Relaxed structures from a DFT study of the reaction O-SiH2(NEt2)* + N2O → O-SiH(NEt2)(OH)* + N2 (oxidant's insertion; following O-H* + SiH2(NEt2)2 → O-SiH2(NEt2)* + HNEt2; the grafted Si is bonded to one O of the surface) on α-cristobalite SiO2(101) with 4.9 single silanols per nm²

They can include metastable forms and reference structures, such as a clean host or a free molecule. Learned potentials proposed many of the starting structures, and made any amorphous part.

A slab (C4H27N3O65Si33), relaxed in r2SCAN+rVV10 with the first 40 atoms held:
132
Lattice="12.8567 0 0 -2.0524 12.6918 0 0 0 27.5" pbc="T T F"
H 7.08 2.814 6
H 3.353 5.987 6
H -0.375 9.16 6
H 8.755 12.333 6
H 1.73 0.184 6.474
H 10.859 3.357 6.474
H 7.132 6.53 6.474
H 3.405 9.703 6.474
O 5.86 1.102 7.332
O 2.133 4.275 7.332
O 11.262 7.448 7.332
O 7.535 10.621 7.332
Si 6.589 2.542 7.355
Si 2.862 5.715 7.355
Si -0.866 8.888 7.355
Si 8.264 12.061 7.355
Si 2.254 0.294 7.843
O 9.266 0.518 7.774
Si 11.383 3.467 7.843
O 5.539 3.691 7.774
Si 7.656 6.64 7.843
O 1.812 6.864 7.774
Si 3.929 9.813 7.843
O 10.942 10.037 7.774
O 0 2.816 7.898
O 9.129 5.989 7.898
O 5.402 9.162 7.898
O 1.675 12.335 7.898
Si 5.232 0.017 8.345
O 2.383 1.84 8.29
Si 1.505 3.19 8.345
O 11.512 5.013 8.29
Si 10.634 6.363 8.345
O 7.785 8.186 8.29
Si 6.907 9.536 8.345
O 4.058 11.358 8.29
O 7.806 2.577 8.414
O 4.078 5.75 8.414
O 0.351 8.923 8.414
O 9.48 12.096 8.414
Si 9.106 1.721 8.847
O 10.407 2.676 8.865
Si 5.372 4.889 8.85
O 6.679 5.841 8.866
Si 1.654 8.069 8.857
O 2.957 9.021 8.862
Si 10.777 11.238 8.852
O -0.775 12.19 8.865
O 5.294 0.66 9.819
O 1.524 3.824 9.829
O 10.669 6.975 9.838
O 6.92 10.162 9.832
O 8.921 1.144 10.345
O 5.132 4.289 10.33
O 10.546 10.676 10.348
O 1.483 7.543 10.376
Si 4.606 0.381 11.245
O 1.775 11.656 11.171
O 0.07 2.167 11.256
Si 0.875 3.576 11.281
O 9.157 5.378 11.279
Si 10.014 6.752 11.292
O 5.532 8.495 11.313
Si 6.292 9.924 11.297
O 3.571 1.578 11.56
O -0.127 4.788 11.637
O 9.03 7.99 11.615
O 5.276 11.134 11.635
Si 9.396 1.372 11.871
Si 5.639 4.464 11.856
Si 1.954 7.75 11.915
Si 11.073 10.871 11.867
O 7.116 3.831 12.011
O -0.31 10.243 12.015
O 10.857 0.747 12.141
O 5.767 6.025 12.237
O 3.42 7.124 12.16
O 9.517 2.937 12.255
Si 8.628 4.285 12.346
Si 1.209 10.684 12.347
O -1.662 12.436 12.257
O 5.748 0.391 12.394
Si 12.408 1.115 12.377
O 2.041 3.553 12.4
O 11.166 6.724 12.424
Si 4.982 7.427 12.41
O 2.059 9.306 12.354
O 7.475 9.97 12.398
Si 3.352 2.667 12.739
O 8.337 0.618 12.833
O 4.622 3.668 12.834
Si -0.333 5.914 12.79
O 0.891 6.966 12.842
Si 8.786 9.102 12.766
Si 5.044 12.27 12.761
O 10.059 10.096 12.862
O 1.315 11.512 13.733
O 8.782 4.974 13.814
O -0.269 1.782 13.859
O 5.204 8.01 13.908
H 3.2 0.913 14.091
O 3.045 1.871 14.128
H 0.64 1.831 14.184
H 6.116 8.16 14.19
O 8.438 8.371 14.179
O 4.871 11.561 14.193
H -0.659 4.288 14.28
O -0.448 5.227 14.252
H 8.829 7.504 14.334
H 1.927 11.22 14.486
H 8.947 4.379 14.552
H 3.354 9.032 15.033
H 0.798 9.163 14.959
O 10.03 0.107 15.438
N 9.833 1.264 15.403
N 9.642 2.374 15.376
H 1.445 7.684 15.658
Si 4.379 11.532 15.74
C 1.364 8.762 15.801
C 2.757 9.361 15.887
N 2.778 10.85 15.879
H 6.353 0.222 16.274
H 5.361 10.711 16.485
H 0.854 11.202 16.631
H 0.785 8.932 16.71
H 1.943 12.569 16.708
H 3.264 8.978 16.782
C 1.882 11.489 16.866
C 2.201 11.161 18.317
H 2.117 10.092 18.517
H 3.216 11.473 18.578
H 1.509 11.68 18.982

A slab (C4H27N3O65Si33), relaxed in r2SCAN+rVV10 with the first 40 atoms held:
132
Lattice="12.8567 0 0 -2.0524 12.6918 0 0 0 27.5" pbc="T T F"
H 7.08 2.814 6
H 3.353 5.987 6
H -0.375 9.16 6
H 8.755 12.333 6
H 1.73 0.184 6.474
H 10.859 3.357 6.474
H 7.132 6.53 6.474
H 3.405 9.703 6.474
O 5.86 1.102 7.332
O 2.133 4.275 7.332
O 11.262 7.448 7.332
O 7.535 10.621 7.332
Si 6.589 2.542 7.355
Si 2.862 5.715 7.355
Si -0.866 8.888 7.355
Si 8.264 12.061 7.355
Si 2.254 0.294 7.843
O 9.266 0.518 7.774
Si 11.383 3.467 7.843
O 5.539 3.691 7.774
Si 7.656 6.64 7.843
O 1.812 6.864 7.774
Si 3.929 9.813 7.843
O 10.942 10.037 7.774
O 0 2.816 7.898
O 9.129 5.989 7.898
O 5.402 9.162 7.898
O 1.675 12.335 7.898
Si 5.232 0.017 8.345
O 2.383 1.84 8.29
Si 1.505 3.19 8.345
O 11.512 5.013 8.29
Si 10.634 6.363 8.345
O 7.785 8.186 8.29
Si 6.907 9.536 8.345
O 4.058 11.358 8.29
O 7.806 2.577 8.414
O 4.078 5.75 8.414
O 0.351 8.923 8.414
O 9.48 12.096 8.414
Si 9.106 1.72 8.849
Si 10.775 11.236 8.848
O 10.408 2.676 8.863
Si 5.377 4.889 8.854
O 6.678 5.847 8.865
Si 1.652 8.07 8.858
O 2.957 9.02 8.863
O -0.776 12.189 8.865
O 5.291 0.659 9.819
O 1.514 3.82 9.834
O 10.664 7.007 9.821
O 6.902 10.168 9.832
O 8.927 1.142 10.346
O 5.187 4.288 10.343
O 10.534 10.646 10.33
O 1.474 7.547 10.379
Si 4.598 0.383 11.242
O 9.185 5.347 11.218
O 1.769 11.657 11.172
O 0.07 2.17 11.278
Si 0.866 3.58 11.291
Si 9.982 6.757 11.255
O 5.503 8.512 11.314
Si 6.274 9.936 11.298
O 3.563 1.585 11.548
O 8.969 7.965 11.591
O -0.122 4.803 11.656
O 5.259 11.14 11.661
Si 11.063 10.842 11.845
Si 9.41 1.369 11.874
Si 5.662 4.487 11.879
Si 1.939 7.753 11.92
O -0.318 10.216 11.99
O 10.865 0.728 12.135
O 7.144 3.898 12.125
O 9.545 2.938 12.233
O 5.754 6.052 12.243
O 3.402 7.123 12.171
O -1.662 12.408 12.213
Si 1.189 10.683 12.341
O 5.735 0.408 12.395
Si 12.415 1.09 12.381
O 2.041 3.564 12.409
Si 8.687 4.298 12.355
O 11.134 6.763 12.389
Si 4.961 7.447 12.414
O 2.047 9.307 12.364
O 7.462 9.973 12.393
Si 3.358 2.676 12.725
Si 8.763 9.084 12.747
O 8.334 0.63 12.824
O 4.626 3.677 12.829
Si -0.381 5.949 12.774
O 10.051 10.058 12.837
Si 5.037 12.296 12.769
O 0.88 6.957 12.851
O 1.266 11.518 13.724
O 8.911 4.984 13.82
O -0.224 1.695 13.874
O 5.18 8.03 13.913
H 3.211 0.914 14.07
H 0.697 1.782 14.149
O 3.064 1.874 14.118
H 9.811 4.925 14.169
O -0.74 5.306 14.222
H 6.091 8.199 14.187
O 8.418 8.352 14.161
O 4.849 11.622 14.223
H 8.737 7.45 14.278
H 1.88 11.254 14.493
H -0.102 4.726 14.65
H 1.021 9.054 14.989
H 3.574 9.258 15.095
H 1.862 7.68 15.695
Si 4.216 11.899 15.698
C 1.629 8.736 15.837
H 5.907 0.633 15.873
N 1.432 3.83 15.871
C 2.924 9.526 15.93
N 2.731 10.997 15.874
N 2.077 3.153 16.498
H 0.777 11.103 16.618
H 1.665 12.611 16.643
H 1.023 8.824 16.741
H 5.232 11.464 16.686
H 3.461 9.245 16.846
C 1.754 11.539 16.841
O 2.75 2.452 17.156
C 2.108 11.315 18.304
H 2.171 10.253 18.546
H 3.066 11.775 18.556
H 1.344 11.757 18.945

A slab (C4H27N3O65Si33), relaxed in r2SCAN+rVV10 with the first 40 atoms held:
132
Lattice="12.8567 0 0 -2.0524 12.6918 0 0 0 27.5" pbc="T T F"
H 7.08 2.814 6
H 3.353 5.987 6
H -0.375 9.16 6
H 8.755 12.333 6
H 1.73 0.184 6.474
H 10.859 3.357 6.474
H 7.132 6.53 6.474
H 3.405 9.703 6.474
O 5.86 1.102 7.332
O 2.133 4.275 7.332
O 11.262 7.448 7.332
O 7.535 10.621 7.332
Si 6.589 2.542 7.355
Si 2.862 5.715 7.355
Si -0.866 8.888 7.355
Si 8.264 12.061 7.355
Si 2.254 0.294 7.843
O 9.266 0.518 7.774
Si 11.383 3.467 7.843
O 5.539 3.691 7.774
Si 7.656 6.64 7.843
O 1.812 6.864 7.774
Si 3.929 9.813 7.843
O 10.942 10.037 7.774
O 0 2.816 7.898
O 9.129 5.989 7.898
O 5.402 9.162 7.898
O 1.675 12.335 7.898
Si 5.232 0.017 8.345
O 2.383 1.84 8.29
Si 1.505 3.19 8.345
O 11.512 5.013 8.29
Si 10.634 6.363 8.345
O 7.785 8.186 8.29
Si 6.907 9.536 8.345
O 4.058 11.358 8.29
O 7.806 2.577 8.414
O 4.078 5.75 8.414
O 0.351 8.923 8.414
O 9.48 12.096 8.414
Si 9.107 1.722 8.85
Si 10.776 11.238 8.849
O 10.408 2.677 8.863
Si 5.376 4.889 8.856
O 6.679 5.846 8.864
Si 1.648 8.068 8.858
O 2.957 9.015 8.864
O -0.774 12.189 8.866
O 5.285 0.651 9.823
O 1.538 3.829 9.825
O 10.679 7.002 9.821
O 6.9 10.148 9.846
O 5.181 4.297 10.348
O 10.533 10.67 10.339
O 8.933 1.155 10.352
O 1.434 7.54 10.372
O 0.099 2.139 11.225
O 9.183 5.337 11.197
Si 9.991 6.741 11.248
O 1.8 11.624 11.192
Si 4.607 0.363 11.252
Si 0.88 3.559 11.267
O 5.492 8.491 11.325
Si 6.28 9.905 11.317
O 3.56 1.553 11.566
O -0.141 4.76 11.615
O 8.983 7.954 11.576
O 5.281 11.115 11.704
Si 9.417 1.382 11.88
Si 5.647 4.482 11.889
Si 1.908 7.712 11.914
Si 11.065 10.85 11.856
O -0.318 10.221 11.986
O 10.88 0.759 12.14
O 7.136 3.901 12.123
O 3.372 7.069 12.105
O 9.538 2.949 12.258
Si 8.675 4.31 12.35
O 5.732 6.042 12.282
O -1.662 12.41 12.263
O 5.756 0.402 12.39
Si 12.434 1.107 12.37
O 2.041 3.555 12.394
O 11.135 6.73 12.391
Si 4.913 7.428 12.409
O 2.023 9.259 12.381
O 7.459 9.909 12.426
Si 1.195 10.654 12.354
Si 3.348 2.657 12.733
O 8.354 0.625 12.829
O 4.622 3.65 12.831
Si -0.392 5.883 12.754
O 0.861 6.9 12.849
Si 8.789 9.049 12.754
O 10.048 10.061 12.836
Si 5.054 12.293 12.787
O 1.266 11.482 13.739
O -0.183 1.799 13.829
O 8.892 5.031 13.801
O 5.022 8.025 13.91
H 3.191 0.915 14.098
O 3.016 1.869 14.123
H 0.73 1.767 14.15
H 9.792 4.979 14.154
O -0.733 5.156 14.173
H 8.723 7.333 14.18
O 8.551 8.283 14.169
H 5.862 8.373 14.23
H -0.403 4.259 14.294
O 4.853 11.667 14.263
H 1.88 11.24 14.512
H 1.244 8.961 15.041
H 3.737 9.384 15.242
H 5.677 0.796 15.604
Si 4.136 12.099 15.666
H 2.139 7.704 15.888
C 1.82 8.746 15.943
N 2.741 11.083 15.916
O 6.552 9.502 16.006
C 3.046 9.638 16.046
H 0.774 11.1 16.637
H 1.575 12.655 16.626
N 7.416 9.051 16.674
H 5.144 11.948 16.74
H 1.157 8.846 16.803
C 1.723 11.596 16.857
H 3.57 9.44 16.991
N 8.233 8.624 17.316
C 2.07 11.434 18.33
H 2.175 10.384 18.605
H 3.004 11.943 18.578
H 1.279 11.86 18.948

A slab (C4H27N3O65Si33), relaxed in r2SCAN+rVV10 with the first 40 atoms held:
132
Lattice="12.8567 0 0 -2.0524 12.6918 0 0 0 27.5" pbc="T T F"
H 7.08 2.814 6
H 3.353 5.987 6
H -0.375 9.16 6
H 8.755 12.333 6
H 1.73 0.184 6.474
H 10.859 3.357 6.474
H 7.132 6.53 6.474
H 3.405 9.703 6.474
O 5.86 1.102 7.332
O 2.133 4.275 7.332
O 11.262 7.448 7.332
O 7.535 10.621 7.332
Si 6.589 2.542 7.355
Si 2.862 5.715 7.355
Si -0.866 8.888 7.355
Si 8.264 12.061 7.355
Si 2.254 0.294 7.843
O 9.266 0.518 7.774
Si 11.383 3.467 7.843
O 5.539 3.691 7.774
Si 7.656 6.64 7.843
O 1.812 6.864 7.774
Si 3.929 9.813 7.843
O 10.942 10.037 7.774
O 0 2.816 7.898
O 9.129 5.989 7.898
O 5.402 9.162 7.898
O 1.675 12.335 7.898
Si 5.232 0.017 8.345
O 2.383 1.84 8.29
Si 1.505 3.19 8.345
O 11.512 5.013 8.29
Si 10.634 6.363 8.345
O 7.785 8.186 8.29
Si 6.907 9.536 8.345
O 4.058 11.358 8.29
O 7.806 2.577 8.414
O 4.078 5.75 8.414
O 0.351 8.923 8.414
O 9.48 12.096 8.414
Si 9.102 1.72 8.844
Si 10.775 11.237 8.849
O 10.409 2.67 8.866
Si 5.379 4.89 8.852
O 6.679 5.849 8.864
Si 1.652 8.069 8.858
O 2.957 9.02 8.862
O -0.777 12.191 8.867
O 5.291 0.66 9.819
O 10.676 7.012 9.818
O 6.916 10.173 9.829
O 1.513 3.784 9.852
O 8.873 1.143 10.331
O 5.206 4.29 10.342
O 10.535 10.653 10.335
O 1.479 7.541 10.378
O 9.264 5.3 11.209
O 1.781 11.661 11.181
Si 4.616 0.384 11.252
Si 0.915 3.568 11.336
Si 10.017 6.732 11.256
O 5.527 8.5 11.292
Si 6.296 9.923 11.295
O 0.089 2.174 11.376
O 3.592 1.588 11.578
O 8.973 7.912 11.605
O -0.069 4.8 11.69
O 5.278 11.116 11.672
Si 9.414 1.33 11.841
Si 11.075 10.814 11.849
Si 5.71 4.492 11.869
Si 1.969 7.749 11.912
O 10.866 0.646 11.986
O -0.299 10.201 11.966
O 7.194 3.895 12.095
O 3.431 7.111 12.142
O 9.583 2.887 12.236
O 5.806 6.058 12.231
Si 8.741 4.262 12.345
O 2.078 9.305 12.348
Si 1.204 10.671 12.336
O -1.671 12.37 12.278
O 5.767 0.395 12.39
Si 12.382 1.043 12.379
O 2.102 3.558 12.434
O 11.175 6.763 12.382
Si 4.988 7.438 12.397
O 7.488 9.946 12.388
Si 8.776 9.042 12.749
O 8.37 0.594 12.83
Si 3.428 2.683 12.763
O 4.685 3.698 12.832
Si -0.341 5.959 12.788
O 10.075 10.005 12.836
Si 5.058 12.275 12.776
O 0.918 6.968 12.863
O 1.251 11.482 13.733
O 8.96 4.949 13.809
O 12.499 1.647 13.889
O 5.192 8.032 13.893
H 3.195 0.944 14.109
O 3.274 1.907 14.181
H 9.864 4.911 14.154
O -0.709 5.339 14.245
H 6.1 8.187 14.182
O 8.428 8.326 14.17
O 4.867 11.611 14.234
H 8.732 7.419 14.285
H 1.881 11.238 14.489
H 12.509 0.998 14.596
H -0.039 4.819 14.704
H 1.077 9.011 14.997
H 3.612 9.258 15.14
Si 4.226 11.91 15.701
N 1.324 3.732 15.8
H 1.912 7.671 15.775
H 5.915 0.645 15.856
C 1.666 8.73 15.871
N 2.748 11.001 15.887
C 2.952 9.533 15.966
N 1.312 2.644 16.081
O 1.301 1.509 16.387
H 0.785 11.115 16.608
H 1.672 12.622 16.625
H 5.243 11.493 16.697
H 1.039 8.846 16.756
C 1.761 11.553 16.837
H 3.482 9.27 16.891
C 2.099 11.343 18.306
H 2.158 10.283 18.559
H 3.055 11.804 18.564
H 1.328 11.792 18.934

A slab (C4H27NO65Si33), relaxed in r2SCAN+rVV10 with the first 40 atoms held:
130
Lattice="12.8567 0 0 -2.0524 12.6918 0 0 0 27.5" pbc="T T F"
H 7.08 2.814 6
H 3.353 5.987 6
H -0.375 9.16 6
H 8.755 12.333 6
H 1.73 0.184 6.474
H 10.859 3.357 6.474
H 7.132 6.53 6.474
H 3.405 9.703 6.474
O 5.86 1.102 7.332
O 2.133 4.275 7.332
O 11.262 7.448 7.332
O 7.535 10.621 7.332
Si 6.589 2.542 7.355
Si 2.862 5.715 7.355
Si -0.866 8.888 7.355
Si 8.264 12.061 7.355
Si 2.254 0.294 7.843
O 9.266 0.518 7.774
Si 11.383 3.467 7.843
O 5.539 3.691 7.774
Si 7.656 6.64 7.843
O 1.812 6.864 7.774
Si 3.929 9.813 7.843
O 10.942 10.037 7.774
O 0 2.816 7.898
O 9.129 5.989 7.898
O 5.402 9.162 7.898
O 1.675 12.335 7.898
Si 5.232 0.017 8.345
O 2.383 1.84 8.29
Si 1.505 3.19 8.345
O 11.512 5.013 8.29
Si 10.634 6.363 8.345
O 7.785 8.186 8.29
Si 6.907 9.536 8.345
O 4.058 11.358 8.29
O 7.806 2.577 8.414
O 4.078 5.75 8.414
O 0.351 8.923 8.414
O 9.48 12.096 8.414
Si 9.109 1.722 8.849
O 10.409 2.677 8.863
Si 5.377 4.893 8.857
O 6.68 5.848 8.863
Si 1.645 8.065 8.851
O 2.954 9.014 8.867
Si 10.778 11.238 8.851
O -0.774 12.19 8.865
O 5.265 0.633 9.834
O 1.544 3.834 9.822
O 10.693 7.01 9.815
O 6.899 10.141 9.849
O 1.401 7.497 10.342
O 10.55 10.669 10.343
O 8.942 1.158 10.353
O 5.19 4.334 10.364
O 0.148 2.117 11.223
O 9.204 5.343 11.186
Si 10.008 6.747 11.242
Si 4.624 0.369 11.288
Si 0.894 3.553 11.265
Si 6.297 9.915 11.331
O 1.802 11.637 11.278
O 5.49 8.511 11.365
O 3.591 1.567 11.618
O -0.155 4.729 11.614
O 8.996 7.958 11.559
O 5.312 11.136 11.719
Si 9.447 1.393 11.874
Si 5.671 4.515 11.902
Si 1.912 7.647 11.867
Si 11.086 10.838 11.862
O 3.382 6.998 12
O -0.299 10.198 11.993
O 10.91 0.764 12.121
O 7.156 3.921 12.116
O 9.565 2.961 12.244
Si 8.699 4.319 12.342
O 5.763 6.072 12.331
O 2.055 9.195 12.317
O -1.636 12.395 12.275
O 5.792 0.417 12.404
Si 12.466 1.097 12.369
O 2.058 3.58 12.388
O 11.156 6.733 12.379
Si 4.884 7.426 12.405
O 7.484 9.902 12.43
Si 1.221 10.585 12.373
Si -0.391 5.861 12.75
O 8.395 0.645 12.836
Si 3.367 2.7 12.754
O 4.645 3.688 12.842
O 0.887 6.848 12.834
Si 8.813 9.033 12.758
O 10.064 10.055 12.839
Si 5.092 12.318 12.807
O -0.165 1.794 13.827
O 8.909 5.043 13.792
O 1.355 11.264 13.839
O 4.819 8.029 13.911
H 9.81 5.013 14.144
H 8.641 7.284 14.136
H 0.741 1.756 14.165
O 3.007 1.982 14.172
O -0.753 5.146 14.168
O 8.624 8.25 14.164
H 3.37 1.101 14.322
H -0.41 4.257 14.311
O 4.929 11.737 14.289
H 5.534 8.517 14.368
H 1.909 10.762 14.472
H 3.47 9.094 14.731
H 7.369 10.88 14.821
O 3.239 9.869 15.274
Si 4.529 10.841 15.576
C 7.23 10.542 15.849
N 5.91 9.879 15.937
H 7.997 9.789 16.029
H 6.083 7.08 16.057
H 6.726 12.54 16.545
H 4.055 11.745 16.641
H 7.571 7.795 16.687
H 8.425 12.111 16.723
C 7.407 11.723 16.796
C 6.511 7.642 16.889
C 5.784 8.965 17.089
H 4.721 8.767 17.255
H 6.426 7.031 17.789
H 7.232 11.442 17.836
H 6.154 9.454 18

A slab (C4H27NO65Si33), relaxed in r2SCAN+rVV10 with the first 40 atoms held:
130
Lattice="12.8567 0 0 -2.0524 12.6918 0 0 0 27.5" pbc="T T F"
H 7.08 2.814 6
H 3.353 5.987 6
H -0.375 9.16 6
H 8.755 12.333 6
H 1.73 0.184 6.474
H 10.859 3.357 6.474
H 7.132 6.53 6.474
H 3.405 9.703 6.474
O 5.86 1.102 7.332
O 2.133 4.275 7.332
O 11.262 7.448 7.332
O 7.535 10.621 7.332
Si 6.589 2.542 7.355
Si 2.862 5.715 7.355
Si -0.866 8.888 7.355
Si 8.264 12.061 7.355
Si 2.254 0.294 7.843
O 9.266 0.518 7.774
Si 11.383 3.467 7.843
O 5.539 3.691 7.774
Si 7.656 6.64 7.843
O 1.812 6.864 7.774
Si 3.929 9.813 7.843
O 10.942 10.037 7.774
O 0 2.816 7.898
O 9.129 5.989 7.898
O 5.402 9.162 7.898
O 1.675 12.335 7.898
Si 5.232 0.017 8.345
O 2.383 1.84 8.29
Si 1.505 3.19 8.345
O 11.512 5.013 8.29
Si 10.634 6.363 8.345
O 7.785 8.186 8.29
Si 6.907 9.536 8.345
O 4.058 11.358 8.29
O 7.806 2.577 8.414
O 4.078 5.75 8.414
O 0.351 8.923 8.414
O 9.48 12.096 8.414
Si 9.109 1.722 8.849
O 10.409 2.677 8.863
Si 5.377 4.893 8.857
O 6.68 5.847 8.863
Si 1.645 8.065 8.851
O 2.955 9.013 8.867
Si 10.778 11.238 8.85
O -0.774 12.19 8.864
O 5.268 0.626 9.838
O 1.543 3.831 9.823
O 10.684 7.009 9.817
O 6.909 10.144 9.845
O 1.394 7.502 10.343
O 10.552 10.669 10.343
O 8.941 1.157 10.352
O 5.189 4.335 10.364
O 0.136 2.117 11.222
O 9.205 5.337 11.194
Si 10.007 6.743 11.248
Si 4.623 0.359 11.29
Si 0.891 3.549 11.265
O 5.492 8.502 11.335
Si 6.295 9.91 11.318
O 1.793 11.631 11.272
O 3.595 1.562 11.619
O -0.154 4.728 11.614
O 8.993 7.95 11.58
O 5.305 11.13 11.694
Si 9.438 1.387 11.876
Si 5.666 4.517 11.904
Si 1.908 7.649 11.868
Si 11.082 10.841 11.863
O 3.379 7.001 11.989
O -0.306 10.198 12.004
O 10.902 0.759 12.126
O 7.151 3.923 12.121
O 9.555 2.953 12.252
Si 8.695 4.315 12.349
O 5.756 6.074 12.333
O 2.049 9.195 12.328
O -1.639 12.398 12.274
O 5.783 0.391 12.416
Si 12.458 1.097 12.37
O 2.054 3.57 12.388
O 11.159 6.731 12.382
Si 4.881 7.431 12.387
O 7.472 9.896 12.426
Si 1.216 10.587 12.377
O 8.382 0.634 12.83
Si 3.366 2.694 12.754
O 4.639 3.688 12.841
Si -0.389 5.858 12.751
O 0.889 6.845 12.837
Si 8.806 9.039 12.765
O 10.054 10.064 12.837
Si 5.09 12.294 12.802
O -0.172 1.795 13.827
O 8.905 5.036 13.801
O 1.352 11.278 13.836
O 4.817 8.063 13.881
H 0.734 1.755 14.166
O 3.01 1.973 14.172
H 9.807 5.005 14.152
O -0.749 5.14 14.169
H 8.646 7.32 14.183
O 8.613 8.285 14.186
H 3.361 1.085 14.311
H -0.413 4.247 14.306
H 5.548 8.536 14.328
O 4.95 11.676 14.27
H 1.925 10.8 14.472
H 7.655 11.353 14.493
H 3.43 9.141 14.726
O 3.236 9.91 15.292
Si 4.578 10.816 15.589
C 7.639 11.535 15.567
H 6.997 12.4 15.75
H 6.339 7.001 15.762
H 8.649 11.805 15.878
N 5.88 9.751 15.99
H 7.947 9.521 16.179
C 7.208 10.304 16.343
H 4.185 11.765 16.649
H 4.488 8.371 16.742
C 6.403 7.414 16.77
C 5.527 8.651 16.918
H 7.45 7.62 16.991
H 7.213 10.536 17.419
H 6.062 6.647 17.467
H 5.589 9.013 17.955

A slab (C4H27NO65Si33), relaxed in r2SCAN+rVV10 with the first 40 atoms held:
130
Lattice="12.8567 0 0 -2.0524 12.6918 0 0 0 27.5" pbc="T T F"
H 7.08 2.814 6
H 3.353 5.987 6
H -0.375 9.16 6
H 8.755 12.333 6
H 1.73 0.184 6.474
H 10.859 3.357 6.474
H 7.132 6.53 6.474
H 3.405 9.703 6.474
O 5.86 1.102 7.332
O 2.133 4.275 7.332
O 11.262 7.448 7.332
O 7.535 10.621 7.332
Si 6.589 2.542 7.355
Si 2.862 5.715 7.355
Si -0.866 8.888 7.355
Si 8.264 12.061 7.355
Si 2.254 0.294 7.843
O 9.266 0.518 7.774
Si 11.383 3.467 7.843
O 5.539 3.691 7.774
Si 7.656 6.64 7.843
O 1.812 6.864 7.774
Si 3.929 9.813 7.843
O 10.942 10.037 7.774
O 0 2.816 7.898
O 9.129 5.989 7.898
O 5.402 9.162 7.898
O 1.675 12.335 7.898
Si 5.232 0.017 8.345
O 2.383 1.84 8.29
Si 1.505 3.19 8.345
O 11.512 5.013 8.29
Si 10.634 6.363 8.345
O 7.785 8.186 8.29
Si 6.907 9.536 8.345
O 4.058 11.358 8.29
O 7.806 2.577 8.414
O 4.078 5.75 8.414
O 0.351 8.923 8.414
O 9.48 12.096 8.414
Si 9.109 1.722 8.849
O 10.409 2.678 8.863
Si 5.377 4.892 8.855
O 6.679 5.849 8.863
Si 1.647 8.064 8.851
O 2.954 9.016 8.867
Si 10.779 11.238 8.852
O -0.774 12.191 8.865
O 5.251 0.636 9.832
O 1.542 3.835 9.821
O 10.691 7.014 9.814
O 6.89 10.156 9.843
O 1.419 7.488 10.342
O 10.564 10.669 10.348
O 8.943 1.157 10.353
O 5.195 4.322 10.357
O 0.147 2.126 11.233
O 9.199 5.353 11.187
Si 10.005 6.756 11.242
Si 4.614 0.394 11.291
Si 0.89 3.565 11.266
Si 6.283 9.939 11.323
O 1.79 11.664 11.312
O 5.472 8.535 11.353
O 3.585 1.598 11.617
O -0.16 4.742 11.608
O 8.994 7.967 11.562
O 5.302 11.159 11.723
Si 9.449 1.4 11.872
Si 5.679 4.522 11.891
Si 1.92 7.651 11.87
Si 11.088 10.842 11.871
O 3.389 7.005 12.037
O -0.297 10.208 12.029
O 10.91 0.768 12.123
O 7.16 3.921 12.118
O 9.573 2.969 12.233
Si 8.703 4.323 12.341
O 5.782 6.085 12.286
O 2.064 9.203 12.299
O -1.638 12.401 12.279
O 5.794 0.462 12.39
Si 12.465 1.103 12.375
O 2.052 3.605 12.391
O 11.152 6.744 12.381
Si 4.901 7.434 12.394
O 7.475 9.92 12.414
Si 1.229 10.589 12.396
Si -0.393 5.872 12.746
O 8.396 0.661 12.84
Si 3.365 2.731 12.754
O 4.644 3.717 12.84
O 0.885 6.86 12.833
Si 8.797 9.047 12.754
O 10.056 10.06 12.842
Si 5.08 12.349 12.806
O -0.169 1.795 13.836
O 8.919 5.04 13.794
O 4.904 8.025 13.911
O 1.391 11.229 13.875
H 9.82 4.999 14.145
H 0.738 1.76 14.174
O 3.005 2.022 14.177
O -0.753 5.156 14.164
H 8.667 7.312 14.154
O 8.557 8.272 14.158
H -0.398 4.272 14.314
H 5.649 8.534 14.278
O 4.88 11.791 14.288
H 3.422 1.175 14.37
H 1.952 10.719 14.492
H 7.444 10.974 14.658
H 3.591 9.064 14.783
O 3.337 9.832 15.327
Si 4.581 10.872 15.59
C 7.312 10.746 15.718
N 6.036 10.016 15.884
H 8.116 10.059 15.989
H 8.719 0.072 16.197
H 8.401 12.508 16.312
H 6.824 8.183 16.492
C 7.429 12.046 16.506
H 4.08 11.764 16.653
H 5.107 8.393 16.799
C 6.074 8.903 16.842
H 7.331 11.888 17.58
C 6.381 9.294 18.282
H 7.374 9.736 18.37
H 5.652 10.014 18.658
H 6.353 8.412 18.924
